Relaxed structures: I-42d ZnSnSb2(100) on C2/c Lu2SiO5(10-1)

1 cell of ZnSnSb2(100) on 1 of Lu2SiO5(10-1), with [010] along [010]; the film is strained by +4.4% and −2.9% in the plane and −0.5% along its normal. The learned potential PET-MAD placed the film on the substrate, for up to three pairs of terminations. DFT then relaxed up to 6 Å on each side of the interface, with the rest of the substrate held and the rest of the film rigid, and the same atoms of each slab alone.

The interface (32 Lu, 80 O, 28 Sb, 16 Si, 14 Sn and 14 Zn atoms), relaxed in r2SCAN+rVV10:
184
Lattice="6.5639 0 0 0 12.253 0 0 0 56" pbc="T T F"
O 2.829 3.029 6.777
O 0.461 9.154 6.766
O 1.713 0.48 6.925
O 1.578 6.607 6.926
Lu 1.611 4.588 7.503
Lu 1.675 10.714 7.503
Si 2.514 1.693 7.623
Si 0.772 7.82 7.617
O 6.145 4.114 7.725
O 3.705 10.239 7.727
O 3.861 1.162 8.425
O 5.988 7.288 8.416
Lu 5.845 2.132 8.482
Lu 4.001 8.257 8.482
O 1.479 2.293 8.795
O 1.802 8.423 8.793
O 3.683 6.1 9.155
O 6.165 12.227 9.153
Lu 5.706 5.306 9.479
Lu 4.143 11.431 9.481
O 1.338 5.066 9.665
O 1.948 11.191 9.666
O 5.825 3.161 10.301
O 4.019 9.286 10.302
Si 2.68 5.697 10.366
Si 0.605 11.823 10.364
Lu 1.616 2.904 10.873
Lu 1.667 9.032 10.872
O 3.259 4.393 11.125
O 0.022 10.518 11.122
O 0.929 0.799 11.334
O 2.354 6.926 11.333
O 5.606 5.614 11.763
O 4.241 11.74 11.764
O 3.314 1.993 12.043
O 6.532 8.121 12.044
Lu 4.964 3.484 12.252
Lu 4.882 9.611 12.252
O 0.643 3.15 12.744
O 2.638 9.276 12.744
Si 3.89 0.679 12.797
Si 5.956 6.806 12.797
Lu 0.818 1.051 13.502
Lu 2.464 7.177 13.502
O 5.199 1.282 13.584
O 4.647 7.409 13.584
O 2.813 0.205 13.915
O 0.469 6.331 13.915
O 2.813 5.099 14.142
O 0.469 11.226 14.142
O 5.199 4.022 14.473
O 4.647 10.148 14.473
Lu 0.818 4.253 14.554
Lu 2.464 10.38 14.554
O 0.643 2.154 15.313
Si 3.89 4.625 15.26
O 2.638 8.281 15.313
Si 5.956 10.751 15.26
Lu 4.964 1.82 15.804
Lu 4.882 7.946 15.804
O 3.32 3.302 16.012
O 6.526 9.429 16.012
O 4.265 5.84 16.253
O 5.581 11.967 16.253
O 0.983 4.529 16.736
O 2.299 10.656 16.736
O 3.244 0.941 16.977
O 0.038 7.067 16.977
Lu 1.6 2.423 17.185
Lu 1.682 8.55 17.185
O 5.92 2.089 17.676
Si 0.608 5.745 17.729
O 3.926 8.215 17.676
Si 2.674 11.871 17.729
Lu 4.1 6.117 18.435
Lu 5.746 12.243 18.435
O 1.365 0.222 18.516
O 1.917 6.348 18.516
O 6.095 5.27 18.847
O 3.751 11.397 18.847
O 3.751 4.038 19.074
O 6.095 10.165 19.074
O 1.365 2.961 19.405
O 1.917 9.087 19.405
Lu 5.746 3.192 19.486
Lu 4.1 9.319 19.486
O 5.92 1.093 20.245
Si 2.674 3.564 20.192
O 3.926 7.22 20.245
Si 0.608 9.69 20.192
Lu 1.595 0.75 20.744
Lu 1.695 6.898 20.713
O 3.247 2.248 20.941
O 0.046 8.363 20.963
O 2.307 4.801 21.17
O 0.948 10.893 21.206
O 5.607 3.489 21.664
O 4.277 9.568 21.654
O 3.338 12.116 21.76
Lu 4.962 1.362 22.104
O 0.071 5.998 22.052
Lu 4.885 7.46 22.117
O 0.691 0.97 22.648
O 2.594 7.271 22.606
Si 3.812 10.808 22.57
Si 5.934 4.668 22.711
O 4.576 5.374 23.34
Lu 2.281 5.139 23.353
Lu 0.684 11.098 23.427
O 5.087 11.447 23.387
O 2.704 10.325 23.651
O 2.823 3.141 23.877
O 0.374 4.179 23.895
O 5.237 1.95 24.241
O 4.689 8.008 24.29
Lu 2.478 8.271 24.408
Lu 0.948 1.99 24.475
O 0.481 9.069 24.643
Si 3.938 2.663 24.982
O 0.405 12.229 25.121
O 2.641 6.299 25.167
Si 5.645 8.746 25.437
Lu 4.613 5.87 25.486
Lu 4.9 12.114 25.485
O 3.192 1.344 25.575
O 4.397 3.869 25.932
O 4.941 10.066 25.991
O 5.679 7.502 26.544
Sb 2.217 11.705 27.398
Sb 0.354 1.703 27.625
Zn 5.777 7.82 28.546
Sn 4.662 0.416 28.992
Sn 1.087 9.674 29.067
Zn 1.201 3.432 29.339
Sb 6.515 5.571 30.076
Sb 3.453 8.457 30.139
Sb 3.252 2.369 30.451
Sb 6.429 11.452 30.865
Zn 1.649 0.833 31.936
Sn 4.987 3.983 31.944
Sn 1.717 6.948 31.87
Zn 4.733 9.848 31.983
Sb 3.254 11.511 33.33
Sb 0.127 2.313 33.501
Sb 6.376 8.451 33.5
Sb 3.254 5.38 33.669
Sn 4.891 0.788 35.066
Zn 1.609 3.85 35.06
Zn 4.894 6.914 35.06
Sn 1.614 9.977 35.062
Sb 6.536 5.384 36.459
Sb 3.094 2.324 36.629
Sb 3.409 8.44 36.63
Sb 6.536 11.506 36.798
Zn 1.612 0.788 38.189
Sn 4.896 3.85 38.191
Sn 1.609 6.914 38.195
Zn 4.891 9.976 38.189
Sb 3.254 11.511 39.587
Sb 0.127 2.313 39.758
Sb 6.376 8.451 39.758
Sb 3.254 5.38 39.927
Sn 4.891 0.788 41.323
Zn 1.609 3.85 41.318
Zn 4.894 6.914 41.318
Sn 1.614 9.977 41.32
Sb 6.536 5.384 42.716
Sb 3.094 2.324 42.887
Sb 3.409 8.44 42.887
Sb 6.536 11.506 43.056
Zn 4.95 9.953 44.387
Zn 1.566 0.843 44.473
Sn 4.861 3.912 44.454
Sn 1.535 6.91 44.491
Sb 3.365 11.54 45.645
Sb 6.562 2.333 46.037
Sb 6.457 8.595 46.097
Sb 3.204 5.398 46.262
Zn 4.097 7.812 47.08
Zn 2.067 3.216 47.347
Sn 2.165 9.75 47.451
Sn 5.043 0.503 47.606
Sb 2.859 1.578 49.216
Sb 0.858 11.715 49.185

The strained slab of I-42d ZnSnSb2(100) alone (28 Sb, 14 Sn and 14 Zn atoms), relaxed in r2SCAN+rVV10:
56
Lattice="6.5639 0 0 0 12.253 0 0 0 35.84" pbc="T T F"
Sb 0.382 1.563 6.912
Sb 2.384 11.714 6.936
Sn 4.756 0.497 8.522
Sn 1.082 9.712 8.642
Zn 1.182 3.211 8.768
Zn 5.707 7.776 9.008
Sb 0.039 5.381 9.835
Sb 3.347 8.547 9.994
Sb 3.235 2.315 10.087
Sb 6.433 11.485 10.455
Zn 1.657 0.804 11.626
Sn 1.702 6.883 11.629
Sn 4.948 3.896 11.658
Zn 4.821 9.907 11.717
Sb 3.264 11.483 13.054
Sb 0.137 2.286 13.225
Sb 6.386 8.424 13.225
Sb 3.264 5.353 13.393
Sn 4.901 0.761 14.79
Zn 1.619 3.823 14.784
Zn 4.904 6.887 14.784
Sn 1.624 9.95 14.786
Sb 6.546 5.357 16.183
Sb 3.104 2.297 16.353
Sb 3.419 8.413 16.354
Sb 6.546 11.479 16.522
Zn 1.622 0.761 17.913
Sn 4.906 3.823 17.915
Sn 1.619 6.887 17.919
Zn 4.901 9.949 17.913
Sb 3.264 11.483 19.311
Sb 0.137 2.286 19.483
Sb 6.386 8.424 19.482
Sb 3.264 5.353 19.651
Sn 4.901 0.761 21.047
Zn 1.619 3.823 21.042
Zn 4.904 6.887 21.042
Sn 1.624 9.95 21.044
Sb 6.546 5.357 22.44
Sb 3.104 2.297 22.611
Sb 3.419 8.413 22.611
Sb 6.546 11.479 22.78
Zn 4.96 9.926 24.111
Zn 1.576 0.816 24.197
Sn 4.871 3.885 24.178
Sn 1.545 6.883 24.215
Sb 3.374 11.513 25.369
Sb 0.008 2.306 25.761
Sb 6.466 8.568 25.821
Sb 3.214 5.371 25.986
Zn 4.106 7.785 26.804
Zn 2.076 3.189 27.071
Sn 2.175 9.723 27.175
Sn 5.052 0.476 27.33
Sb 2.869 1.55 28.94
Sb 0.868 11.688 28.909
